Relaxed structures from a DFT study of interstitial H near the interface of amorphous HfO2 on amorphous InGaZnO4

They can include metastable forms and reference structures, such as a clean host or a free molecule. Learned potentials proposed many of the starting structures, and made any amorphous part.

A periodic cell (Ga20HHf40In20O160Zn20, charge -1), relaxed in r2SCAN:
261
Lattice="11 0 0 0 11 0 0 0 26.3517" pbc="T T T"
O 7.912 1.025 0.07
O 6.074 8.389 0.1
In 1.745 9.297 0.222
O 4.4 5.702 0.436
O 5.203 0.086 0.476
Ga 0.897 4.336 0.7
O 3.461 8.257 0.671
In 9.566 2.153 0.882
O 10.392 5.584 0.863
Zn 5.253 2.021 0.995
O 0.229 7.948 1.111
O 7.639 9.762 1.535
Zn 7.002 7.498 1.584
O 7.203 5.422 1.68
In 4.859 9.563 1.817
In 9.711 9.554 1.845
O 0.759 10.285 1.838
In 1.895 1.037 1.872
O 0.775 2.847 1.978
O 1.861 5.372 1.97
Zn 7.287 0.592 2.054
O 3.668 2.152 2.18
Ga 9.019 5.507 2.216
In 3.658 6.602 2.198
O 8.806 7.448 2.304
O 6.631 2.416 2.374
Ga 0.672 6.769 2.47
O 9.277 0.846 2.632
O 9.236 3.657 2.635
O 5.386 7.745 2.774
O 3.211 10.45 2.819
Zn 2.95 3.77 2.873
Zn 6.206 4.215 2.889
O 1.997 7.831 3.132
O 4.515 4.877 3.445
O 5.853 10.859 3.389
O 10.477 5.927 3.631
Ga 1.62 9.627 3.559
Zn 4.24 0.942 3.701
In 0.109 3.838 3.783
Zn 8.143 2.462 3.855
O 10.344 9.293 3.916
O 1.218 0.647 4.071
O 7.683 5.997 4.54
In 9.141 7.605 4.516
In 10.186 0.383 4.575
O 2 4.018 4.563
In 5.819 7.207 4.745
Ga 6.837 10.399 4.844
O 3.702 6.846 4.921
O 6.769 3.292 5.042
O 7.312 8.675 4.981
O 8.16 0.709 5.214
O 10.176 2.65 5.187
O 3.737 1.754 5.369
O 2.075 9.472 5.412
In 3.668 4.826 5.508
Ga 7.269 4.827 5.906
In 2.008 0.659 6.063
Zn 5.41 2.196 6.074
Ga 3.006 8.043 6.082
O 5.955 0.125 6.312
O 5.644 5.633 6.306
O 9.911 7.528 6.48
O 10.954 10.749 6.471
O 4.748 8.528 6.687
Zn 0.386 8.81 6.766
Ga 10.597 3.081 6.936
Ga 7.701 1.014 7.076
O 1.821 7.451 7.339
O 0.051 4.795 7.397
O 8.322 4.908 7.418
O 3.281 4.486 7.512
Ga 4.848 10.193 7.47
O 0.971 1.949 7.575
Ga 9.736 6.124 7.614
O 6.434 2.275 7.722
Zn 5.552 7.02 7.688
O 3.111 10.778 7.696
O 9.156 2.194 7.758
Zn 1.736 5.623 8.002
O 8.42 10.602 8.011
In 10.359 0.395 8.399
O 7.17 7.322 8.662
O 0.562 9.547 8.819
In 7.774 3.48 8.966
O 5.714 10.479 9.04
Zn 1.997 2.301 9.134
Ga 4.212 4.566 9.177
O 4.467 6.486 9.18
Ga 2.331 10.048 9.24
In 7.513 9.243 9.258
O 10.22 6.673 9.356
Zn 5.439 1.444 9.478
O 3.885 2.738 9.571
O 6.059 4.517 9.928
O 2.358 5.44 9.976
O 3.606 8.959 9.964
Ga 10.851 8.366 10.086
O 2.103 0.517 10.271
O 10.046 0.925 10.347
O 7.12 1.984 10.339
In 6.269 6.624 10.515
Ga 3.113 7.181 10.455
O 9.002 3.952 10.634
O 9.207 9.038 10.57
Ga 9.573 5.687 10.809
O 1.274 2.82 10.888
O 1.371 7.882 11.016
O 6.42 8.813 11.073
Ga 4.858 9.889 11.102
O 4.933 0.723 11.311
In 8.321 0.677 11.39
Zn 0.589 0.595 11.514
Ga 1.631 4.512 11.451
In 3.277 1.927 11.612
O 8.098 6.442 11.577
Zn 6.718 3.301 11.775
O 4.466 6.771 11.79
O 10.984 5.229 11.924
O 3.272 4.011 12.205
O 0.208 9.896 12.412
In 8.511 8.399 12.524
In 9.878 3.247 12.552
O 4.167 9.456 12.78
O 7.933 2.145 12.948
Ga 4.338 5.301 12.858
Ga 1.005 8.321 12.918
O 8.096 10.465 13.015
O 10.788 1.5 13.102
O 6.002 4.483 13.093
O 10.319 7.503 13.326
O 2.622 1.144 13.412
O 1.934 6.705 13.409
Zn 5.456 8.331 13.52
Zn 7.49 5.743 13.739
O 0.909 3.856 13.829
O 7.117 7.611 13.82
O 9.202 4.7 13.914
Zn 10.138 10.636 13.852
Hf 0.15 5.743 14.143
Zn 3.192 10.389 14.122
Hf 1.285 2.045 14.595
Hf 7.354 0.979 14.68
O 4.188 5.667 14.664
O 1.819 8.904 14.669
O 5.658 2.22 15.061
H 10.361 2.723 15.25
Hf 2.922 7.251 15.241
O 0.429 0.109 15.265
O 4.665 8.31 15.352
O 8.865 10.895 15.427
Hf 5.222 4.134 15.499
O 7.057 5.092 15.66
O 5.999 10.806 15.745
O 1.585 5.791 15.769
O 8.247 2.325 15.889
O 3.345 3.021 15.929
O 10.08 5.987 15.903
O 3.149 10.911 16.005
Hf 8.905 4.293 16.078
Hf 9.975 1.208 16.513
Hf 4.532 1.24 16.55
O 1.006 1.95 16.609
Hf 1.264 9.825 16.709
Hf 5.858 9.01 16.803
O 7.524 7.992 16.923
O 2.392 7.966 17.127
O 10.781 8.253 17.113
O 10.926 4.185 17.448
Hf 0.511 6.362 17.378
O 5.338 4.312 17.457
Hf 1.93 3.329 17.663
O 10.515 10.652 17.792
O 8.309 4.648 17.936
O 5.082 7.413 17.923
O 5.898 1.475 18.061
Hf 6.721 6.083 18.143
Hf 9.043 8.744 18.128
O 9.425 1.97 18.314
O 3.496 2.114 18.308
O 2.224 10.34 18.377
O 2.075 5.253 18.541
O 5.076 9.95 18.497
O 7.95 10.39 18.541
Hf 3.505 8.539 18.999
O 1.136 2.347 19.241
Hf 5.272 3.181 19.205
Hf 9.949 3.773 19.23
O 10.576 6.068 19.249
O 8.127 7.183 19.204
Hf 9.695 0.416 19.643
Hf 6.342 0.238 19.745
O 5.856 5.302 19.74
O 1.639 7.833 19.712
Hf 2.589 0.85 19.778
O 9.989 9.005 19.946
O 6.886 2.49 20.2
O 4.616 1.263 20.425
O 8.65 4.732 20.45
Hf 1.394 5.843 20.367
O 0.524 0.184 20.633
O 4.25 7.588 20.638
O 3.028 9.927 20.636
O 9.688 2.234 20.763
O 4.155 3.806 20.786
O 8.132 0.153 20.925
O 0.357 4.195 20.863
Hf 9.261 6.605 20.876
Hf 0.77 9.146 21.067
O 6.022 9.871 21.428
O 2.356 1.922 21.561
Hf 4.707 5.705 21.566
Hf 7.665 3.518 21.742
O 0.147 7.044 21.729
Hf 0.443 2.311 21.788
O 7.968 7.779 21.869
O 2.571 5.927 21.979
Hf 4.21 9.195 22.243
O 6.547 5.162 22.269
Hf 4.2 2.321 22.352
Hf 7.929 9.737 22.379
O 2.096 8.677 22.609
O 10.098 9.537 22.567
O 8.962 5.525 22.82
O 4.099 0.191 22.858
O 6.244 2.417 22.896
O 5.123 7.348 23.07
O 4.19 4.276 23.213
O 8.792 2.833 23.293
O 0.592 0.826 23.431
Hf 1.558 6.944 23.434
O 0.464 3.396 23.515
Hf 7.268 6.675 23.538
O 8.529 0.081 24.014
O 7.269 8.733 24.104
O 3.33 2.102 24.337
Hf 9.737 4.388 24.342
Hf 10.426 10.425 24.359
O 3.988 9.228 24.508
O 6.151 0.292 24.584
Hf 7.363 1.965 24.577
O 0.115 6.013 24.579
O 2.972 6.328 24.698
Hf 4.155 0.206 24.873
O 5.919 5.816 24.887
O 0.623 8.622 24.878
Hf 1.23 2.052 24.961
Hf 4.03 4.327 25.176
O 8.522 6.331 25.22
Hf 4.608 7.393 25.309
O 8.279 3.582 25.626
O 5.609 3.073 25.752
Hf 10.175 7.263 25.847
Hf 7.296 9.996 25.777
O 10.827 0.798 25.918
O 10.782 3.321 25.913
O 9.319 9.237 25.909
O 2.286 3.681 26.005
O 2.401 0.346 26.102
Zn 6.871 4.788 26.239

A periodic cell (Ga20HHf40In20O160Zn20, net moment 1 μB), relaxed in r2SCAN:
261
Lattice="11 0 0 0 11 0 0 0 26.3517" pbc="T T T"
O 7.867 1.046 0.039
O 6.047 8.39 0.096
In 1.712 9.309 0.235
O 4.361 5.704 0.429
O 5.168 0.081 0.454
Ga 0.861 4.332 0.714
O 3.431 8.265 0.664
In 9.53 2.156 0.895
O 10.367 5.593 0.886
Zn 5.23 2.023 0.99
O 0.206 7.96 1.115
O 7.617 9.786 1.524
Zn 6.973 7.503 1.596
O 7.176 5.431 1.683
In 4.836 9.571 1.822
O 0.74 10.297 1.844
In 1.88 1.045 1.914
In 9.69 9.57 1.863
O 0.733 2.835 1.972
O 1.833 5.359 1.988
Zn 7.263 0.603 2.069
O 3.656 2.162 2.194
Ga 8.986 5.521 2.246
In 3.633 6.598 2.205
O 6.625 2.432 2.333
O 8.786 7.471 2.294
Ga 0.651 6.773 2.474
O 9.255 0.853 2.638
O 9.222 3.668 2.64
O 5.351 7.755 2.781
O 3.199 10.45 2.831
Zn 2.966 3.779 2.921
Zn 6.186 4.214 2.904
O 1.987 7.829 3.132
O 5.845 10.868 3.4
O 4.508 4.911 3.47
O 10.454 5.942 3.641
Ga 1.613 9.619 3.584
Zn 4.229 0.944 3.716
Zn 8.149 2.458 3.843
In 0.108 3.856 3.786
O 10.341 9.307 3.929
O 1.227 0.631 4.088
O 7.658 6.009 4.492
In 9.124 7.622 4.52
In 10.199 0.395 4.603
O 1.998 4.006 4.598
In 5.777 7.199 4.754
Ga 6.839 10.397 4.849
O 6.77 3.287 5.008
O 3.664 6.831 4.996
O 7.288 8.666 4.989
O 8.176 0.698 5.223
O 10.2 2.655 5.196
O 3.743 1.749 5.392
O 2.074 9.456 5.447
In 3.649 4.811 5.586
Ga 7.275 4.833 5.854
In 2.024 0.65 6.089
Zn 5.439 2.179 6.06
Ga 3.007 8.04 6.165
O 5.994 0.111 6.343
O 5.653 5.615 6.331
O 9.931 7.563 6.472
O 10.978 10.789 6.517
O 4.767 8.501 6.74
Zn 0.389 8.852 6.777
Ga 10.632 3.11 6.937
Ga 7.769 1.004 7.086
O 8.365 4.922 7.337
O 0.101 4.821 7.408
O 1.83 7.512 7.465
Ga 4.898 10.174 7.493
O 0.999 1.973 7.623
O 3.269 4.526 7.633
Ga 9.774 6.139 7.581
O 6.472 2.265 7.704
Zn 5.616 6.998 7.721
O 3.169 10.793 7.73
O 9.209 2.198 7.767
Zn 1.744 5.677 8.114
O 8.507 10.646 8.1
In 10.43 0.476 8.484
O 7.269 7.282 8.677
In 7.769 3.533 8.879
O 0.611 9.627 8.884
Zn 2.109 2.387 9.087
O 5.779 10.429 9.069
Ga 4.235 4.583 9.29
O 4.573 6.501 9.274
O 10.332 6.722 9.316
In 7.612 9.211 9.258
Ga 2.402 10.068 9.263
Zn 5.566 1.426 9.442
O 3.972 2.702 9.565
O 6.111 4.489 10.046
O 3.656 8.97 10.032
Ga 10.939 8.365 10.07
O 2.475 5.479 10.152
O 2.12 0.53 10.319
O 7.261 2.014 10.284
O 9.235 4.013 10.285
O 10.138 1.015 10.54
In 6.383 6.604 10.546
Ga 3.218 7.205 10.558
O 9.31 9.052 10.623
Ga 9.701 5.717 10.755
O 1.394 2.946 10.867
O 1.424 7.94 11.108
O 6.533 8.77 11.094
Ga 4.987 9.873 11.093
O 5.101 0.708 11.306
In 8.238 0.58 11.404
In 3.405 1.845 11.561
In 10.408 2.946 11.643
O 8.226 6.373 11.595
Zn 0.732 0.31 11.661
Ga 1.856 4.559 11.714
Zn 6.717 3.238 11.77
O 0.032 5.146 11.89
O 4.6 6.759 11.924
O 3.604 3.91 12.127
In 8.614 8.36 12.543
O 0.155 9.816 12.661
O 4.332 9.461 12.793
Ga 4.559 5.218 12.904
O 7.603 1.935 12.958
Ga 1.027 8.209 12.991
O 8.127 10.384 13.102
O 2.529 0.932 13.227
O 10.719 1.556 13.162
O 6.249 4.483 13.205
O 2.015 6.549 13.406
O 10.385 7.338 13.359
Zn 5.529 8.18 13.468
O 1.283 3.862 13.551
Zn 7.84 5.71 13.715
O 7.231 7.526 13.817
Zn 10.127 10.743 13.956
O 9.392 4.513 14.054
Hf 0.166 5.571 14.11
Zn 3.257 10.262 14.115
Hf 1.377 2.079 14.426
Hf 7.255 0.789 14.601
H 8.716 2.753 14.572
O 4.256 5.412 14.735
O 1.85 8.752 14.693
O 5.619 2.181 15.142
Hf 2.961 7.015 15.243
O 4.679 8.095 15.292
Hf 5.698 4.177 15.42
O 0.605 0.258 15.466
O 8.42 2.463 15.472
O 8.857 10.945 15.488
O 5.933 10.701 15.683
O 2.831 2.525 15.827
O 7.32 5.221 15.77
O 0.069 2.789 15.904
O 1.624 5.552 15.859
O 10.201 6.049 15.943
O 3.244 10.674 16.011
Hf 9.217 4.365 16.253
Hf 4.435 1.194 16.539
Hf 10.032 1.132 16.594
Hf 1.308 9.698 16.674
Hf 5.779 8.927 16.764
O 7.483 7.998 16.919
O 2.379 7.801 17.107
O 10.792 8.25 17.145
O 5.351 4.235 17.346
Hf 1.743 3.343 17.443
Hf 0.622 6.417 17.479
O 10.87 4.325 17.663
O 10.488 10.597 17.808
O 5.046 7.335 17.912
O 5.806 1.415 18.013
O 8.29 4.578 18.013
Hf 6.722 6.046 18.139
Hf 9.007 8.705 18.132
O 9.254 1.965 18.241
O 3.422 2.245 18.252
O 2.231 10.232 18.322
O 5.061 9.869 18.49
O 7.937 10.36 18.545
O 0.969 1.95 18.591
O 2.103 5.113 18.571
Hf 3.51 8.456 19.01
Hf 5.175 3.168 19.15
O 8.098 7.139 19.191
Hf 9.813 3.739 19.314
O 10.567 6.101 19.323
Hf 9.637 0.372 19.623
Hf 6.275 0.206 19.73
Hf 2.509 0.805 19.668
O 5.832 5.233 19.704
O 1.625 7.733 19.656
O 9.95 8.946 19.954
O 6.807 2.452 20.142
O 4.516 1.232 20.348
Hf 1.362 5.726 20.388
O 0.494 0.139 20.587
O 8.637 4.729 20.573
O 4.231 7.557 20.648
O 2.961 9.889 20.594
O 9.685 2.147 20.721
O 0.405 3.995 20.725
O 4.132 3.797 20.787
O 8.076 0.142 20.902
Hf 9.234 6.653 20.923
Hf 0.766 9.093 21.03
O 2.233 1.967 21.362
O 5.952 9.892 21.421
Hf 4.649 5.688 21.594
Hf 7.468 3.509 21.718
O 0.14 7.006 21.742
O 7.878 7.81 21.841
Hf 0.35 2.194 21.872
O 2.524 5.91 21.993
Hf 4.086 2.301 22.315
O 6.494 5.185 22.284
Hf 4.155 9.198 22.251
Hf 7.878 9.757 22.382
O 2.055 8.666 22.589
O 10.054 9.532 22.551
O 4.003 0.196 22.826
O 6.117 2.386 22.86
O 8.947 5.663 22.873
O 5.067 7.368 23.08
O 8.673 2.89 23.221
O 4.129 4.265 23.206
O 0.594 0.786 23.442
O 0.373 3.368 23.508
Hf 1.506 6.949 23.463
Hf 7.23 6.715 23.562
O 8.498 0.102 23.991
O 7.237 8.75 24.103
O 3.229 2.09 24.275
Hf 9.671 4.399 24.329
Hf 10.375 10.394 24.367
O 3.938 9.247 24.499
O 6.1 0.286 24.553
Hf 7.283 1.979 24.569
O 0.07 6.001 24.601
O 2.933 6.327 24.697
Hf 4.102 0.222 24.863
O 5.869 5.82 24.877
O 0.594 8.606 24.877
Hf 1.179 2.043 25
Hf 3.991 4.337 25.177
O 8.454 6.343 25.274
Hf 4.563 7.405 25.321
O 8.215 3.595 25.583
O 5.549 3.039 25.704
Hf 7.254 10.014 25.784
O 10.769 0.789 25.903
O 10.724 3.335 25.915
Hf 10.132 7.255 25.875
O 9.283 9.238 25.895
O 2.243 3.674 25.995
O 2.362 0.377 26.104
Zn 6.864 4.843 26.234

A periodic cell (Ga20HHf40In20O160Zn20, charge +1), relaxed in HSE06:
261
Lattice="11 0 0 0 11 0 0 0 26.3517" pbc="T T T"
O 7.864 1.058 0.056
O 6.045 8.424 0.115
In 1.707 9.338 0.238
O 4.361 5.73 0.42
O 5.17 0.102 0.474
Ga 0.885 4.343 0.726
O 3.421 8.295 0.657
In 9.517 2.167 0.87
O 10.41 5.628 0.883
Zn 5.23 2.036 0.995
O 0.187 7.992 1.132
O 7.669 9.792 1.52
Zn 6.967 7.5 1.59
O 7.188 5.437 1.667
In 4.84 9.577 1.809
In 1.896 1.056 1.918
In 9.706 9.542 1.876
O 0.752 10.308 1.872
O 0.805 2.869 2.01
O 1.845 5.384 2.001
Zn 7.27 0.603 2.073
O 3.66 2.174 2.219
Ga 9.007 5.527 2.201
In 3.624 6.62 2.162
O 8.768 7.451 2.331
O 6.606 2.439 2.365
Ga 0.648 6.788 2.474
O 9.252 3.694 2.603
O 9.242 0.928 2.67
O 5.328 7.756 2.774
O 3.225 10.466 2.827
Zn 2.967 3.8 2.933
Zn 6.17 4.235 2.861
O 1.993 7.837 3.131
O 5.873 10.852 3.411
O 4.516 4.938 3.494
O 10.462 5.944 3.641
Ga 1.671 9.632 3.572
Zn 4.265 0.957 3.71
Zn 8.176 2.477 3.805
In 0.114 3.875 3.777
O 10.264 9.305 3.941
O 1.236 0.61 4.101
O 7.613 5.98 4.536
In 9.082 7.6 4.525
In 10.207 0.382 4.587
O 2 4.011 4.624
In 5.755 7.127 4.715
Ga 6.847 10.352 4.861
O 3.672 6.826 5.045
O 7.234 8.607 5.004
O 6.829 3.223 5.058
O 10.202 2.665 5.167
O 8.207 0.609 5.262
O 3.774 1.722 5.418
O 2.099 9.455 5.438
In 3.606 4.827 5.615
Ga 7.246 4.791 5.882
In 2.048 0.617 6.077
Zn 5.499 2.114 6.058
Ga 3.02 8.057 6.185
O 6.008 0.076 6.353
O 5.605 5.537 6.364
O 9.914 7.517 6.466
O -0.001 10.773 6.504
Zn 0.368 8.825 6.747
O 4.754 8.493 6.79
Ga 10.641 3.084 6.903
Ga 7.81 0.956 7.093
O 0.095 4.789 7.418
O 8.345 4.902 7.358
O 1.811 7.497 7.431
Ga 4.904 10.166 7.514
O 1.033 1.968 7.561
Ga 9.765 6.103 7.588
O 6.529 2.215 7.728
O 3.192 4.456 7.691
Zn 5.643 6.991 7.707
O 3.176 10.788 7.743
O 9.25 2.165 7.761
O 8.541 10.626 8.132
Zn 1.707 5.72 8.166
In 10.476 0.443 8.453
Zn 2.282 2.772 8.726
O 7.273 7.291 8.682
In 7.803 3.488 8.885
O 0.619 9.588 8.854
O 5.817 10.421 9.064
Ga 4.318 4.602 9.323
O 4.606 6.476 9.265
O 10.345 6.671 9.328
In 7.626 9.207 9.267
Ga 2.396 10.067 9.271
Zn 5.615 1.407 9.458
O 4.055 2.727 9.514
O 6.178 4.504 10.04
Ga 10.951 8.329 10.04
O 3.676 8.964 9.997
O 2.468 5.555 10.135
O 7.283 2.016 10.342
O 9.27 3.99 10.257
O 2.063 0.424 10.405
O 10.146 0.961 10.477
O 1.516 3.016 10.632
In 6.405 6.63 10.552
Ga 3.247 7.232 10.57
O 9.323 8.993 10.581
Ga 9.693 5.689 10.787
O 1.428 7.973 11.111
O 6.536 8.781 11.071
Ga 4.991 9.882 11.081
O 5.035 0.719 11.26
In 3.314 1.831 11.435
In 10.597 2.864 11.391
In 8.329 0.732 11.522
O 8.226 6.368 11.607
Zn 0.713 0.179 11.717
Ga 1.892 4.57 11.655
Zn 6.704 3.289 11.783
O 0.049 5.055 11.86
O 4.607 6.762 11.898
O 3.626 3.925 12.046
In 8.694 8.417 12.53
O 0.009 9.716 12.684
O 4.336 9.464 12.771
Ga 4.517 5.237 12.9
O 10.748 1.55 13.024
O 7.697 2.092 13.036
Ga 0.994 8.161 12.988
O 8.148 10.45 13.058
O 2.526 0.943 13.184
O 6.214 4.539 13.196
O 10.387 7.216 13.302
O 2.008 6.508 13.386
O 1.316 3.8 13.493
Zn 5.584 8.28 13.498
H 8.975 3.55 13.642
Zn 7.746 5.803 13.744
O 7.296 7.646 13.803
O 9.291 4.41 13.976
Zn 10.104 10.744 13.994
Hf 0.253 5.495 14.08
Zn 3.267 10.289 14.089
Hf 1.368 2.027 14.422
O 1.847 8.746 14.637
Hf 7.315 0.983 14.723
O 4.238 5.45 14.723
O 5.569 2.238 15.165
Hf 2.966 7.069 15.245
O 4.698 8.13 15.296
O 0.561 0.249 15.444
Hf 5.661 4.216 15.444
O 8.851 10.895 15.484
O 7.335 5.196 15.692
O 5.952 10.781 15.723
O 8.354 2.364 15.789
O 2.796 2.503 15.823
O 1.628 5.569 15.799
O 10.185 5.898 15.817
O 0.038 2.767 15.865
O 3.217 10.682 15.988
Hf 9.131 4.23 16.265
Hf 9.962 1.14 16.602
Hf 4.436 1.183 16.555
Hf 1.285 9.7 16.684
Hf 5.798 8.98 16.772
O 7.481 8.014 16.947
O 2.347 7.813 17.08
O 10.755 8.205 17.088
Hf 1.727 3.316 17.44
O 5.375 4.319 17.368
Hf 0.548 6.355 17.394
O 10.837 4.289 17.646
O 10.47 10.571 17.803
O 5.05 7.391 17.921
O 5.809 1.46 18.028
O 8.274 4.608 18.012
Hf 9.02 8.737 18.134
O 3.436 2.275 18.243
Hf 6.721 6.096 18.189
O 9.309 1.953 18.323
O 2.224 10.238 18.317
O 2.06 5.126 18.511
O 5.05 9.926 18.471
O 0.999 1.934 18.597
O 7.937 10.382 18.557
Hf 3.516 8.487 19.016
Hf 5.186 3.194 19.152
O 8.114 7.176 19.215
Hf 9.819 3.743 19.338
O 10.572 6.113 19.3
Hf 6.292 0.245 19.734
Hf 9.661 0.372 19.656
Hf 2.523 0.818 19.675
O 5.827 5.283 19.735
O 1.653 7.762 19.674
O 9.972 8.981 19.955
O 6.808 2.483 20.162
O 4.525 1.259 20.35
Hf 1.364 5.758 20.341
O 0.524 0.156 20.602
O 8.639 4.747 20.573
O 2.975 9.912 20.593
O 0.418 4.014 20.71
O 4.243 7.593 20.656
O 9.706 2.16 20.765
O 4.154 3.816 20.791
O 8.084 0.162 20.914
Hf 9.245 6.667 20.923
Hf 0.786 9.108 21.03
O 2.254 1.988 21.362
O 5.968 9.915 21.422
Hf 4.655 5.713 21.601
Hf 7.473 3.539 21.738
O 0.153 7.023 21.723
Hf 0.375 2.22 21.881
O 7.905 7.826 21.86
O 2.526 5.916 21.961
Hf 4.173 9.217 22.245
Hf 4.1 2.318 22.313
O 6.499 5.211 22.299
Hf 7.884 9.775 22.388
O 2.07 8.675 22.589
O 10.056 9.559 22.564
O 4.018 0.217 22.834
O 6.129 2.409 22.878
O 8.954 5.666 22.872
O 5.076 7.389 23.082
O 8.664 2.923 23.249
O 4.133 4.281 23.204
Hf 1.53 6.948 23.431
O 0.601 0.814 23.457
O 0.374 3.385 23.524
Hf 7.247 6.731 23.561
O 8.496 0.117 24.01
O 7.24 8.765 24.111
O 3.238 2.106 24.286
Hf 9.683 4.421 24.341
Hf 10.383 10.416 24.368
O 3.955 9.268 24.493
O 6.105 0.308 24.576
Hf 7.287 1.995 24.577
O 0.093 6.025 24.583
O 2.956 6.344 24.681
Hf 4.11 0.237 24.863
O 5.887 5.857 24.886
O 0.612 8.639 24.892
Hf 1.189 2.065 25.008
Hf 3.992 4.363 25.167
O 8.494 6.346 25.267
Hf 4.573 7.434 25.307
O 8.244 3.591 25.613
O 5.556 3.081 25.725
Hf 7.276 10.028 25.784
O 10.775 0.813 25.916
O 10.742 3.351 25.943
Hf 10.162 7.28 25.854
O 9.296 9.244 25.881
O 2.255 3.696 25.999
O 2.367 0.39 26.122
Zn 6.865 4.832 26.218
